Relaxed structures: amorphous SiO2/HfO2 with an oxide layer of 50% Gd and 50% Mg

Each slab has the added oxide between SiO2 below and HfO2 above. Learned potentials melted, quenched and relaxed it. DFT then relaxed only its middle, for up to 12 steps.

A slab (Gd4Hf24Mg4O106Si24), relaxed in r2SCAN:
162
Lattice="10.5 0 0 0 10.5 0 0 0 29" pbc="T T F"
O 7.79 6.24 5.46
O 4.939 6.402 5.512
O 10.41 6.859 5.45
O 6.233 4.165 5.685
O 9.533 4.225 5.79
O 2.525 7.428 5.835
O 0.733 9.463 5.821
O 2.498 0.951 6
Si 6.339 5.727 6.015
Si 9.263 5.832 6.043
O 10.414 1.648 6.106
O 7.831 2.153 6.082
O 5.089 1.95 6.244
Si 0.988 7.881 6.17
Si 1.001 0.464 6.448
Si 9.294 2.764 6.516
Si 6.422 2.822 6.553
Si 3.802 6.824 6.627
Si 3.625 1.691 6.912
O 2.949 3.075 7.398
O 6.349 5.993 7.622
O 4.55 7.909 7.592
O 3.467 5.588 7.66
O 9.305 6.053 7.667
O 0.857 7.606 7.773
O 1.061 4.887 8.009
O 0.977 0.293 8.054
O 3.947 0.714 8.145
O 9.174 3.035 8.139
O 6.599 3.22 8.139
O 7.126 8.416 8.097
Si 2.572 4.368 8.273
Si 5.906 7.375 8.327
Si 0.24 6.236 8.403
O 9.079 9.995 8.785
O 6.504 0.295 8.89
Si 7.905 3.385 9.117
Si 7.565 9.588 9.116
Si 0.07 10.436 9.324
Si 4.972 0.572 9.41
O 2.825 4.127 9.849
O 5.622 7.255 9.914
O 8.123 4.739 9.971
O 0.007 6.418 9.969
O 0.772 9.174 10.056
O 7.753 2.344 10.343
O 4.668 9.734 10.337
O 0.03 1.181 10.362
O 5.027 1.812 10.428
Mg 4.571 3.658 10.697
O 7.207 9.231 10.703
Si 5.667 8.56 10.909
Si 10.134 6.423 11.53
O 6.072 4.815 11.586
Si 7.691 4.865 11.557
Si 1.147 8.911 11.604
Mg 1.689 3.901 11.658
Gd 7.013 1.293 11.944
O 8.55 6.228 11.884
Si 10.497 1.16 12.025
O 2.566 8.4 12.088
O 10.485 7.886 12.191
O 0.641 5.428 12.284
O 0.988 10.359 12.328
O 3.527 3.823 12.363
O 5.395 8.13 12.388
O 8.991 0.862 12.489
O 0.752 2.449 12.646
O 8.207 3.887 12.827
Gd 4.76 6.14 13.063
O 4.491 1.442 13.376
Gd 3.167 10.003 13.633
Si 3.955 2.942 13.686
O 5.219 3.858 14.187
O 3.04 6.32 14.326
Gd 0.866 6.793 14.325
Si 8.723 4.023 14.422
O 1.383 0.587 14.673
O 2.772 3.089 14.786
O 9.36 2.575 14.866
O 9.881 5.089 14.855
O 4.655 8.925 14.898
O 2.05 8.598 15.009
Hf 0.948 2.402 15.205
O 5.46 6.175 15.23
O 9.948 8.52 15.242
O 7.394 4.363 15.305
O 7.238 9.659 15.277
Si 5.81 4.614 15.517
Hf 3.636 7.501 15.881
Si 8.591 9.132 15.969
Hf 0.847 9.868 16.166
Hf 5.551 10.168 16.337
O 3.54 0.148 16.461
Mg 8.428 1.772 16.489
O 1.609 6.233 16.574
O 9.32 10.466 16.595
O 6.441 1.564 16.663
O 5.049 3.982 16.823
Mg 10.322 5.03 16.838
O 1.234 3.645 16.941
O 0.807 1.319 16.97
O 8.218 8.094 17.148
O 8.833 3.531 17.31
Hf 2.918 4.72 17.41
O 5.003 8.574 17.463
O 1.872 8.709 17.54
O 4.123 6.327 17.561
Hf 5.391 2.391 18.229
Hf 3.4 9.949 18.369
O 5.133 0.461 18.488
O 9.709 5.895 18.516
O 3.337 2.998 18.616
Hf 1.338 2.283 18.697
O 7.002 5.956 18.899
Hf 8.488 4.261 19.005
Hf 1.463 7.234 18.967
Hf 5.312 7.167 19.01
Hf 8.476 7.488 18.975
O 2.041 0.536 19.1
O 2.153 5.385 19.053
O 6.745 3.225 19.393
O 10.242 3.256 19.533
O 3.308 8.181 19.53
O 10.287 8.293 19.487
O 6.739 8.457 19.535
O 1.493 1.922 21.145
O 4.991 1.921 21.144
O 8.492 1.922 21.146
O 1.49 7.172 21.146
O 4.992 7.172 21.148
O 8.492 7.172 21.148
O 1.496 4.447 21.338
O 4.992 4.447 21.341
O 8.493 4.445 21.344
O 1.493 9.697 21.34
O 4.995 9.696 21.34
O 8.492 9.696 21.345
Hf 3.243 3.333 21.629
Hf 6.741 3.333 21.629
Hf 10.244 3.333 21.629
Hf 3.243 8.584 21.63
Hf 6.742 8.583 21.634
Hf 10.243 8.582 21.632
Hf 1.494 0.669 22.728
Hf 4.993 0.667 22.728
Hf 8.493 0.668 22.729
Hf 1.494 5.917 22.728
Hf 4.992 5.918 22.73
Hf 8.494 5.917 22.73
O 3.243 1.961 23.101
O 6.739 1.96 23.1
O 10.243 1.959 23.099
O 3.239 7.211 23.1
O 6.742 7.21 23.105
O 10.243 7.207 23.102
O 3.244 4.77 23.157
O 6.741 4.771 23.154
O 10.246 4.768 23.154
O 3.244 10.021 23.154
O 6.742 10.02 23.159
O 10.243 10.02 23.155

A slab (Gd4Hf24Mg4O106Si24), relaxed in r2SCAN:
162
Lattice="10.5 0 0 0 10.5 0 0 0 29" pbc="T T F"
O 8.519 3.264 5.538
O 7.074 5.351 5.467
O 4.987 6.878 5.627
O 9.658 9.838 5.658
O 0.181 1.954 5.806
O 0.359 4.674 5.819
O 10.15 7.222 5.83
O 5.812 2.971 5.905
O 3.707 4.437 5.942
O 2.232 6.563 5.897
O 7.643 7.976 5.908
Si 7.146 3.866 6.136
Si 6.57 6.749 6.117
Si 9.993 3.36 6.229
Si 3.713 6.039 6.29
Si 9.18 8.419 6.334
Si 0.732 6.16 6.398
Si 0.029 0.477 6.458
O 3.584 1.677 6.55
Si 4.358 3.107 6.639
O 1.559 10.446 6.666
Si 2.772 0.63 7.509
O 6.54 6.491 7.706
O 9.819 3.483 7.841
O 7.267 3.893 7.76
O 9.779 0.637 7.902
O 3.912 6.239 7.894
O 0.684 6.24 8.028
O 9.44 8.628 7.953
O 3.672 9.899 8.11
O 4.418 3.445 8.209
O 2.139 1.494 8.737
Si 8.556 4.02 8.715
Si 5.299 6.483 8.717
O 8.817 5.601 9.038
Si 9.726 9.904 8.979
Si 10.329 6.112 9.409
O 5.177 7.979 9.365
Si 4.133 9.219 9.526
Si 4.472 3.883 9.736
O 0.703 9.991 9.708
O 5.402 5.25 9.81
O 8.358 2.953 9.903
O 8.713 0.129 10.071
Si 1.374 0.961 10.072
O 3.006 4.232 10.246
O 0.645 5.065 10.345
O 10.05 7.425 10.343
O 2.856 8.648 10.35
O 4.815 10.414 10.404
O 0.162 1.887 10.576
Si 9.041 1.67 10.671
O 4.901 2.59 10.656
O 2.574 1.035 11.174
Si 4.202 1.198 11.226
Si 1.993 4.975 11.236
O 2.616 6.427 11.6
Si 2.441 8.019 11.789
Si 9.949 7.368 11.999
O 8.525 1.836 12.164
O 0.871 8.223 12.348
O 1.956 4.141 12.628
O 9.934 5.879 12.552
O 8.627 8.127 12.572
O 4.698 1.086 12.746
O 3.231 8.753 12.98
Gd 6.784 1.9 13.311
O 6.85 9.989 13.257
Mg 4.852 9.745 13.423
Si 8.289 9.319 13.652
O 9.755 10.034 13.759
Mg 1.364 9.237 14.107
Si 2.402 4.223 14.198
Gd 9.438 4.835 14.394
O 3.517 3.116 14.586
O 7.235 3.737 14.645
O 2.931 5.768 14.563
O 1.655 0.609 14.785
O 0.388 6.897 15.028
O 7.715 1.239 15.129
O 1.057 4.129 15.084
O 7.993 6.349 15.1
Gd 5.974 5.573 15.293
O 7.997 8.963 15.271
O 4.54 10.25 15.34
Gd 9.921 0.766 15.559
Si 1.909 6.598 15.596
Hf 3.155 1.379 15.664
O 2.41 8.152 15.753
O 9.619 3.002 15.912
Mg 6.591 10.366 16.001
O 5.124 7.33 16.177
Hf 9.212 7.543 16.206
Hf 7.551 2.759 16.574
O 10.403 9.244 16.598
Hf 4.135 8.807 16.826
O 5.877 1.57 16.914
O 9.825 5.641 16.929
O 1.977 5.728 17.017
O 2.282 2.603 17.053
O 6.213 4.385 17.084
Hf 0.514 3.856 17.205
O 2.648 0.096 17.343
O 8.687 1.103 17.448
O 5.813 9.563 17.733
O 8.321 7.483 18.012
Hf 1.19 9.142 18.095
O 9.073 3.758 18.228
O 2.995 8.068 18.38
O 0.567 2.406 18.778
O 0.47 7.463 18.804
Mg 7.126 8.696 18.848
Hf 5.721 0.933 18.873
Hf 2.479 1.529 18.911
Hf 9.23 5.837 18.867
O 4.314 2.571 18.972
O 7.042 2.58 19.034
Hf 5.685 4.151 18.974
Hf 2.252 6.307 18.985
Hf 9.098 1.929 19.134
O 0.632 5.038 19.376
O 3.988 5.262 19.416
O 0.718 10.467 19.429
O 3.962 0.115 19.527
O 7.381 5.258 19.521
O 7.488 10.479 19.543
O 2.259 1.273 21.099
O 5.764 1.269 21.099
O 9.261 1.272 21.102
O 2.258 6.524 21.101
O 5.763 6.52 21.096
O 9.264 6.521 21.096
O 2.262 3.994 21.296
O 5.762 3.992 21.289
O 9.263 3.993 21.298
O 2.261 9.245 21.298
O 5.763 9.242 21.292
O 9.261 9.244 21.293
Hf 0.513 5.109 21.585
Hf 4.012 5.108 21.58
Hf 7.513 5.107 21.579
Hf 0.51 10.359 21.585
Hf 4.013 10.357 21.581
Hf 7.512 10.359 21.583
Hf 2.262 2.521 22.685
Hf 5.762 2.522 22.682
Hf 9.261 2.521 22.689
Hf 2.261 7.772 22.686
Hf 5.762 7.77 22.682
Hf 9.261 7.771 22.682
O 0.512 1.227 23.06
O 4.011 1.225 23.054
O 7.512 1.226 23.058
O 0.512 3.669 23.112
O 4.013 3.667 23.107
O 7.508 3.669 23.109
O 0.51 6.476 23.059
O 4.014 6.474 23.055
O 7.513 6.476 23.052
O 0.509 8.919 23.11
O 4.013 8.916 23.109
O 7.511 8.918 23.11

A slab (Gd4Hf24Mg4O106Si24), relaxed in r2SCAN:
162
Lattice="10.5 0 0 0 10.5 0 0 0 29" pbc="T T F"
O 1.726 0.815 5.452
O 8.563 4.352 5.506
O 8.873 7.211 5.585
O 9.904 9.843 5.573
O 4.494 1.259 5.651
O 7.326 1.817 5.776
O 9.898 2.016 5.81
O 2.766 3.223 5.833
Si 0.227 0.651 6.114
Si 2.967 1.622 6.144
O 5.592 3.574 6.057
O 6.58 5.995 6.114
Si 8.563 2.838 6.191
Si 8.208 5.837 6.162
Si 5.797 2.002 6.319
O 1.761 5.754 6.338
Si 9.53 8.482 6.401
Si 2.728 4.519 6.787
Si 5.654 4.928 6.923
O 4.114 5.325 7.048
O 0.451 7.987 6.955
Si 1.43 6.865 7.489
O 8.553 8.902 7.614
O 0.432 0.506 7.73
O 2.876 1.287 7.739
O 8.64 5.703 7.732
O 8.455 3.114 7.805
O 5.712 1.647 7.89
O 2.737 7.598 8.119
O 2.188 3.916 8.202
O 4.335 9.696 8.275
O 6.353 4.644 8.369
Si 7.969 4.474 8.579
Si 1.719 0.686 8.713
O 0.811 6.047 8.741
Si 5.364 0.344 8.805
O 6.681 10.021 9.032
Si 3.327 8.726 9.113
Si 8.082 9.222 9.112
O 2.035 9.744 9.415
Si 1.58 4.872 9.545
O 7.755 7.806 9.79
O 1.387 1.607 10.002
O 9.205 10.024 10.002
O 8.08 4.012 10.143
O 4.915 0.824 10.27
O 2.799 5.007 10.514
O 3.98 8.322 10.523
O 0.203 4.95 10.693
O 0.472 7.796 10.9
O 7.723 1.333 11.094
Mg 0.789 9.605 11.164
O 3.449 2.466 11.439
Si 7.652 2.972 11.355
Si 10.352 6.465 11.417
Si 7.582 7.678 11.398
Si 8.602 0.031 11.469
Si 1.993 1.7 11.543
Si 4.943 1.796 11.529
O 5.981 3.073 11.494
O 6.083 7.264 11.749
O 8.733 6.593 11.775
Si 4.586 7.912 12.029
O 7.804 9.21 12.014
O 2.153 0.192 12.1
O 9.903 0.291 12.373
O 1.047 2.645 12.408
Gd 3.703 4.621 12.489
O 8.629 3.187 12.599
Mg 10.317 4.123 12.592
O 3.642 6.782 12.641
O 0.406 5.985 12.893
O 5.018 1.077 12.968
O 4.682 9.034 13.178
O 5.437 5.221 13.765
Hf 10.199 1.641 14.008
O 1.557 8.045 14.128
O 3.651 2.958 14.184
Gd 2.753 9.81 14.204
Si 1.147 6.506 14.287
Si 4.771 1.827 14.416
O 2.349 5.366 14.454
O 0.007 3.62 14.573
Mg 4.044 6.449 14.695
O 1.379 1.155 14.791
O 6.172 2.454 14.833
Mg 1.969 3.224 15.105
O 8.883 0.968 15.255
Hf 6.199 4.375 15.312
O 7.927 5.208 15.387
O 4.244 0.726 15.533
O 0.096 6.303 15.474
O 3.947 8.182 15.697
Gd 6.018 9.045 15.806
Hf 9.616 4.76 16.137
O 4.609 5.159 16.246
O 9.929 2.924 16.945
O 6.57 7.341 16.932
Hf 8.513 1.485 17.112
O 2.578 3.073 17.139
O 7.204 3.083 17.151
O 7.193 10.371 17.165
O 2.065 10.022 17.273
O 2.051 6.617 17.357
Hf 3.36 1.15 17.579
Hf 3.216 8.28 17.585
Hf 3.408 5.067 17.82
O 4.652 9.715 17.832
O 10.127 5.218 18.1
O 9.97 0.907 18.442
O 4.355 6.901 18.492
O 4.984 1.603 18.588
O 10.192 8.345 18.618
Gd 0.694 3.067 18.715
Hf 6.315 6.666 18.768
Hf 6.339 3.208 18.932
O 4.866 4.471 18.911
Hf 0.691 6.665 18.882
Hf 0.731 9.984 18.893
Hf 6.249 10.303 18.904
O 2.152 1.263 19.248
O 7.442 1.434 19.366
O 2.015 4.915 19.373
O 7.375 4.971 19.361
O 2.156 8.399 19.399
O 7.026 8.448 19.404
O 0.888 3.147 21.009
O 6.138 3.147 21.015
O 0.886 6.648 21.01
O 6.135 6.649 21.015
O 0.885 10.146 21.01
O 6.134 10.148 21.016
O 3.416 3.148 21.208
O 8.665 3.148 21.212
O 3.414 6.647 21.209
O 8.663 6.651 21.213
O 3.413 10.148 21.209
O 8.662 10.149 21.212
Hf 2.302 1.398 21.493
Hf 7.551 1.399 21.5
Hf 2.303 4.896 21.493
Hf 7.553 4.899 21.499
Hf 2.301 8.397 21.493
Hf 7.55 8.399 21.502
Hf 4.888 3.146 22.599
Hf 10.14 3.148 22.597
Hf 4.886 6.646 22.599
Hf 10.139 6.648 22.596
Hf 4.885 10.147 22.6
Hf 10.138 10.147 22.596
O 0.933 1.399 22.964
O 3.741 1.399 23.022
O 6.182 1.397 22.972
O 8.993 1.399 23.025
O 0.934 4.896 22.964
O 3.742 4.898 23.023
O 6.183 4.897 22.969
O 8.995 4.9 23.024
O 0.934 8.398 22.967
O 3.741 8.398 23.021
O 6.181 8.398 22.974
O 8.994 8.4 23.025

A slab (Gd4Hf24Mg4O106Si24), relaxed in r2SCAN:
162
Lattice="10.5 0 0 0 10.5 0 0 0 28" pbc="T T F"
O 9.453 1.031 5.064
O 2.692 1.472 5.076
O 0.976 9.902 5.056
O 3.424 9.337 5.249
O 3.265 4.152 5.298
O 4.354 6.725 5.322
O 9.105 8.671 5.262
O 8.498 3.562 5.445
Si 9.963 10.041 5.575
O 0.69 3.065 5.694
O 5.934 4.643 5.734
Si 2.359 10.477 5.671
Si 2.338 2.895 5.826
O 8.193 6.123 5.789
Si 9.647 2.476 5.859
Si 4.397 5.188 5.937
Si 4.208 8.184 6.069
Si 7.524 4.675 6.174
O 5.645 8.907 6.347
Si 8.807 7.499 6.395
O 9.979 10.101 7.197
O 2.252 0.192 7.303
O 10.143 7.243 7.259
O 9.347 2.107 7.422
O 2.799 2.696 7.383
O 3.351 7.867 7.422
O 7.481 0.161 7.549
O 3.961 5.355 7.505
O 7.769 8.031 7.502
Si 6.704 9.219 7.532
O 7.533 4.379 7.76
Si 9.003 0.622 7.979
Si 2.952 1.328 8.247
Si 3.072 6.487 8.257
O 1.5 6.109 8.391
O 4.458 0.77 8.511
Si 0.237 7.057 8.767
O 5.931 9.148 8.96
Si 7.167 4.249 9.368
O 0.399 8.579 9.446
O 9.305 0.31 9.534
Si 4.883 10.167 9.634
O 2.281 1.59 9.65
O 3.597 6.708 9.733
O 6.494 2.815 9.79
O 6.25 5.495 9.89
O 10.079 6.057 9.859
O 0.341 3.233 10.272
O 8.489 4.174 10.275
O 3.691 9.316 10.332
Si 10.28 9.801 10.372
Si 9.974 4.609 10.676
O 5.575 0.55 10.82
Si 1.255 2.021 10.791
Si 3.56 7.769 10.963
O 0.708 0.454 11.189
Si 5.946 2.163 11.182
O 7.653 7.215 11.203
Si 6.26 6.353 11.295
O 4.522 2.914 11.437
O 5.062 7.457 11.559
O 9.516 9.029 11.556
O 2.211 7.543 11.781
O 2.042 2.404 12.164
O 10.315 4.915 12.195
Si 8.291 8.223 12.275
O 6.73 1.889 12.563
O 6.276 5.406 12.584
Si 3.582 2.894 12.775
Gd 0.545 6.767 12.968
O 7.177 9.105 12.998
Mg 2.189 0.456 13.08
Gd 5.333 10.353 13.11
O 3.396 9.47 13.281
O 3.843 1.541 13.605
O 3.695 4.255 13.584
O 9.014 7.559 13.576
Hf 5.463 5.404 14.39
O 3.84 6.534 14.549
O 8.967 10.394 14.754
O 1.486 0.465 14.896
Gd 7.577 1.788 14.858
O 1.161 6.814 15.032
Gd 2.995 8.371 15.086
Hf 7.838 8.712 15.056
O 6.285 10.352 15.12
O 6.251 3.682 15.18
O 6.495 6.999 15.191
Mg 2.622 5.03 15.253
O 1.94 3.167 15.386
Si 2.283 1.651 15.763
Hf 10.277 0.076 16.321
O 9.269 1.836 16.364
O 9.544 8.532 16.362
O 3.715 1.279 16.471
O 4.463 5.19 16.643
O 4.446 8.715 16.822
O 1.68 8.779 16.936
O 6.696 1.726 16.977
O 7.036 8.762 16.973
O 1.312 1.493 17.14
O 1.579 5.249 17.056
Hf 0.58 7.088 17.125
Hf 5.847 3.662 17.242
Mg 0.601 3.402 17.324
O 6.958 5.299 17.343
Hf 5.794 6.945 17.308
Hf 5.706 10.408 17.256
O 9.442 10.465 18.178
O 9.463 3.495 18.338
O 9.476 6.881 18.294
Hf 8.365 1.863 18.403
O 4.2 3.336 18.379
Hf 2.916 1.588 18.549
Hf 3.085 5.111 18.461
Hf 8.409 8.654 18.507
Hf 3.059 8.766 18.519
O 4.194 6.877 18.578
O 4.3 0.013 18.659
Mg 8.441 5.154 18.661
O 1.708 7.056 18.886
O 6.984 10.408 18.89
O 6.942 3.282 18.958
O 1.803 3.414 18.959
O 6.912 7.26 18.968
O 1.845 10.39 19.044
O 2.939 1.703 20.588
O 8.189 1.702 20.589
O 2.938 5.197 20.586
O 8.188 5.199 20.59
O 2.937 8.702 20.583
O 8.186 8.7 20.588
O 0.411 1.706 20.784
O 5.66 1.698 20.777
O 0.409 5.201 20.782
O 5.66 5.195 20.782
O 0.409 8.702 20.784
O 5.659 8.696 20.78
Hf 6.778 3.447 21.07
Hf 1.528 3.453 21.072
Hf 6.774 6.947 21.071
Hf 1.523 6.951 21.067
Hf 6.776 10.448 21.07
Hf 1.525 10.453 21.07
Hf 4.192 1.696 22.171
Hf 9.441 1.702 22.175
Hf 4.189 5.194 22.171
Hf 9.441 5.199 22.174
Hf 4.187 8.696 22.169
Hf 9.438 8.7 22.174
O 2.897 3.451 22.547
O 8.146 3.45 22.547
O 2.893 6.952 22.539
O 8.143 6.953 22.546
O 2.895 10.448 22.543
O 8.144 10.45 22.546
O 5.339 3.443 22.596
O 0.089 3.453 22.6
O 0.085 6.949 22.596
O 5.334 6.945 22.595
O 5.337 10.447 22.593
O 0.086 10.452 22.595

A slab (Gd4Hf24Mg4O106Si24), relaxed in r2SCAN:
162
Lattice="10.5 0 0 0 10.5 0 0 0 29" pbc="T T F"
O 9.097 1.572 5.409
O 8.231 4.339 5.497
O 7.171 6.848 5.499
O 8.261 9.441 5.555
O 0.413 10.182 5.798
Si 9.341 0.075 6.06
Si 8.939 3.014 6.201
O 5.529 4.785 6.169
Si 7.1 5.345 6.179
Si 7.196 8.347 6.187
O 5.653 8.899 6.205
O 3.192 10.084 6.15
O 5.599 0.946 6.383
O 2.897 3.779 6.622
O 10.487 3.394 6.712
Si 4.717 10.113 6.77
Si 1.708 10.411 6.782
O 1.726 1.472 7.22
O 7.702 2.66 7.224
Si 4.393 4.19 7.228
Si 1.526 3.075 7.286
Si 6.295 1.896 7.521
O 9.164 0.213 7.678
O 7.541 5.536 7.739
O 7.702 8.119 7.716
O 5.116 2.912 7.924
O 1.435 9.415 8.038
O 4.487 10.1 8.379
O 4.138 5.215 8.461
O 6.744 0.899 8.713
Si 7.386 6.855 8.683
O 1.603 3.578 8.819
Si 8.28 0.438 8.998
O 5.848 6.997 9.182
Si 1.527 8.779 9.503
O 1.662 7.157 9.645
Si 3.92 0.012 9.828
O 3.027 1.377 9.762
Si 4.911 5.813 9.79
O 9.107 1.533 9.861
O 8.283 6.452 9.957
O 7.866 9.77 10.09
Si 2.195 2.763 10.171
O 0.15 9.179 10.285
O 2.827 9.398 10.284
O 6.127 4.873 10.468
O 8.764 3.987 10.642
Si 7.708 5.183 10.844
O 5.228 10.327 10.773
O 0.743 2.551 10.941
O 3.803 6.368 10.858
Si 9.61 2.616 10.95
Si 2.173 6.604 11.128
O 3.174 3.414 11.242
Si 6.643 9.661 11.195
O 6.616 8.058 11.571
Si 0.095 8.72 11.848
O 1.546 5.404 11.933
O 1.535 7.918 12.066
O 9.279 7.866 12.218
O 7.748 5.767 12.386
O 9.229 2.265 12.473
Si 7.744 7.407 12.552
O 7.157 10.294 12.603
O 0.186 9.977 12.847
Mg 8.957 0.43 12.98
Gd 2.516 3.934 13.248
O 4.516 10.017 13.449
Gd 2.502 9.429 13.676
O 3.332 7.497 14.038
O 7.421 7.889 14.063
Gd 8.85 3.243 14.483
Hf 6.075 9.826 14.47
O 8.149 1.106 14.621
O 3.275 2.179 14.646
O 0.629 3.819 14.579
O 6.914 4.093 15.113
O 2.508 5.403 15.374
Si 1.097 4.771 15.794
O 5.226 8.465 15.843
O 10.104 9.461 15.844
Hf 3.516 7.333 15.882
Gd 8.682 7.718 15.906
O 2.376 9.131 15.918
O 5.164 0.553 15.955
Si 3.951 1.688 16.003
O 10.347 5.821 16.136
O 7.469 9.557 16.165
Si 5.909 4.216 16.317
Hf 8.903 0.56 16.357
O 9.576 2.475 16.39
O 5.086 5.643 16.425
O 4.913 2.947 16.655
O 2.81 1.359 17.201
O 1.323 4.241 17.448
Hf 1.015 9.259 17.395
O 1.994 7.308 17.61
Hf 5.96 9.445 17.635
O 7.293 7.506 17.716
O 6.737 4.304 17.784
O 7.523 0.802 17.905
Mg 0.4 2.415 17.902
O 10 7.903 17.935
O 10.351 0.473 17.977
Hf 0.434 6.105 18.152
Hf 5.684 6.277 18.295
O 4.657 7.984 18.291
Mg 5.796 2.027 18.406
O 4.86 0.271 18.664
Hf 3.081 0.885 19.201
O 9.455 2.712 19.248
O 4.042 5.633 19.185
O 9.269 5.774 19.188
O 2.085 9.565 19.212
O 4.164 2.696 19.341
Hf 2.823 4.101 19.371
Hf 8.064 4.114 19.394
Mg 3.029 7.547 19.372
Hf 8.438 7.879 19.439
Hf 8.731 0.78 19.492
O 6.901 9.244 19.646
O 1.616 2.396 19.683
O 1.519 5.809 19.817
O 6.976 2.433 19.886
O 6.845 5.915 19.878
O 9.472 9.473 19.912
O 2.774 0.667 21.427
O 8.026 0.674 21.433
O 2.776 4.171 21.428
O 8.026 4.165 21.433
O 2.775 7.669 21.432
O 8.025 7.669 21.432
O 0.247 0.668 21.622
O 5.498 0.67 21.622
O 0.248 4.17 21.624
O 5.498 4.168 21.626
O 0.247 7.67 21.626
O 5.499 7.668 21.627
Hf 1.362 2.42 21.908
Hf 6.615 2.419 21.919
Hf 1.363 5.92 21.914
Hf 6.612 5.918 21.916
Hf 1.363 9.419 21.912
Hf 6.612 9.42 21.914
Hf 4.026 0.667 23.012
Hf 9.278 0.669 23.017
Hf 4.026 4.167 23.014
Hf 9.278 4.168 23.017
Hf 4.027 7.668 23.015
Hf 9.277 7.668 23.016
O 2.732 2.42 23.382
O 5.173 2.417 23.441
O 7.983 2.422 23.396
O 10.426 2.418 23.437
O 2.732 5.919 23.389
O 5.174 5.917 23.44
O 7.983 5.92 23.389
O 10.424 5.919 23.44
O 2.732 9.423 23.387
O 5.173 9.418 23.438
O 7.983 9.422 23.387
O 10.424 9.419 23.44

A slab (Gd4Hf24Mg4O106Si24), relaxed in r2SCAN:
162
Lattice="10.5 0 0 0 10.5 0 0 0 29" pbc="T T F"
O 8.393 4.509 5.321
O 8.244 7.063 5.311
O 7.973 9.884 5.395
O 0.347 5.81 5.532
O 7.394 2.097 5.663
O 5.726 4.216 5.796
O 3.001 4.612 5.825
Si 9.213 5.822 5.847
O 9.852 1.128 5.999
Si 7.237 3.66 6.099
Si 8.248 0.815 6.171
O 0.649 3.451 6.242
Si 8.273 8.459 6.152
Si 1.443 4.853 6.335
O 4.195 2.248 6.432
Si 4.308 3.884 6.519
O 9.821 8.393 6.589
Si 0.405 1.994 6.879
O 1.873 1.411 7.13
O 1.326 9.439 7.399
Si 3.43 1.327 7.519
O 9.158 5.789 7.474
O 7.431 8.527 7.567
O 3.8 10.243 7.624
O 7.784 0.582 7.725
O 7.485 3.846 7.712
O 1.698 5.361 7.866
Si 0.031 8.687 7.991
O 4.382 4.26 8.123
O 3.086 7.684 8.186
Si 2.68 9.255 8.247
O 10.147 2.132 8.274
Si 8.338 4.94 8.57
Si 7.905 9.722 8.606
Si 1.965 6.646 8.805
O 0.535 7.417 8.862
O 9.495 9.501 8.936
O 3.798 1.893 8.992
Si 4.52 3.254 9.407
O 7.298 5.779 9.468
O 9.384 4.262 9.569
Si 9.768 2.697 9.745
O 2.379 9.673 9.793
O 6.016 3.086 9.996
O 7.148 10.079 9.979
O 2.505 6.19 10.264
O 8.42 1.983 10.412
O 6.264 7.894 10.541
O 3.502 3.759 10.564
O 0.536 2.642 10.691
Si 6.62 6.348 10.838
O 5.114 5.702 11.005
Si 7.067 2.568 11.125
Si 3.585 5.295 11.064
Si 7.001 9.11 11.298
Si 2.547 10.055 11.345
O 3.806 0.575 11.547
O 1.245 0.28 11.989
O 8.444 8.897 11.982
O 6.164 1.665 12.141
O 7.619 3.729 12.125
O 7.493 6.301 12.141
O 2.81 8.682 12.209
O 5.932 9.663 12.409
Gd 1.428 2.55 12.534
Mg 10.068 9.81 12.485
Si 5.087 0.525 12.573
O 3.054 5.028 12.572
Mg 8.89 7.195 13.078
O 0.382 8.031 13.179
O 9.892 2.904 13.316
Si 8.551 3.818 13.445
Si 1.946 8.235 13.513
O 4.402 0.726 14.037
O 9.046 5.258 14.034
Si 3.004 5.414 14.137
O 9.722 10.481 14.246
O 2.688 6.987 14.265
O 1.707 4.553 14.595
O 7.725 3.088 14.697
O 2.027 9.364 14.688
O 1.46 1.863 14.84
O 4.288 4.995 15.017
O 8.855 7.65 15.052
Mg 6.027 3.921 15.234
Gd 9.527 1.738 15.301
Hf 2.938 0.5 15.456
O 6.812 5.591 15.792
Gd 10.288 9.125 15.798
Hf 8.697 5.955 15.924
Hf 1.726 3.436 16.206
O 3.471 2.424 16.273
O 10.311 4.785 16.766
O 1.478 0.04 16.895
O 8.972 0.178 16.875
O 4.225 0.044 17.017
Gd 5.04 6.051 17.02
O 0.314 2.404 17.308
O 5.712 3.643 17.267
O 9.83 7.407 17.589
O 6.729 7.586 17.567
O 2.382 4.773 17.71
O 4.015 7.933 17.667
Hf 4.738 1.912 17.812
O 6.418 0.686 17.872
Mg 0.849 6.178 17.943
Hf 5.7 9.292 17.983
O 8.17 5.275 18.309
Hf 8.316 0.569 18.631
Hf 1.399 0.817 18.648
Hf 9.762 3.783 18.561
O 8.161 2.612 18.657
O 2.966 2.273 18.863
Hf 8.264 7.367 18.9
Hf 6.616 4.131 19.078
O 7.631 9.271 19.197
O 5.279 5.6 19.272
O 10.193 10.414 19.281
O 0.169 5.271 19.523
Hf 3.231 8.149 19.461
O 5.488 2.548 19.583
Hf 2.339 4.124 19.613
O 2.037 9.64 19.578
O 0.695 2.635 19.716
O 2.199 6.42 19.829
O 4.978 9.266 19.775
O 7.316 6.709 20.628
O 9.616 7.754 20.689
O 9.046 3.704 20.994
O 3.92 4.157 21.127
O 6.551 0.776 21.236
O 6.449 4.223 21.245
Hf 10.346 9.687 21.201
O 3.938 0.778 21.287
O 9.258 0.88 21.264
O 3.988 7.627 21.251
O 1.166 4.25 21.47
Hf 0.497 6.246 21.452
Hf 5.428 2.504 21.622
Hf 0.096 2.448 21.729
Hf 5.534 6.037 21.652
O 1.238 0.591 21.794
O 1.26 8.195 22
Hf 5.335 9.717 21.965
Hf 8.109 7.459 22.324
O 6.134 7.986 22.454
Hf 8.02 4.151 22.648
O 9.413 5.883 22.66
Hf 7.888 0.837 22.8
Hf 2.714 4.253 22.772
O 8.848 9.358 22.763
Hf 2.814 0.973 22.933
Hf 2.954 7.6 22.909
O 6.782 2.59 23.131
O 6.983 5.825 23.15
O 4.061 2.574 23.163
O 4.139 5.865 23.171
O 1.685 6.008 23.213
O 9.257 2.507 23.282
O 1.583 2.583 23.334
O 3.515 9.555 23.358
O 6.272 10.394 23.54
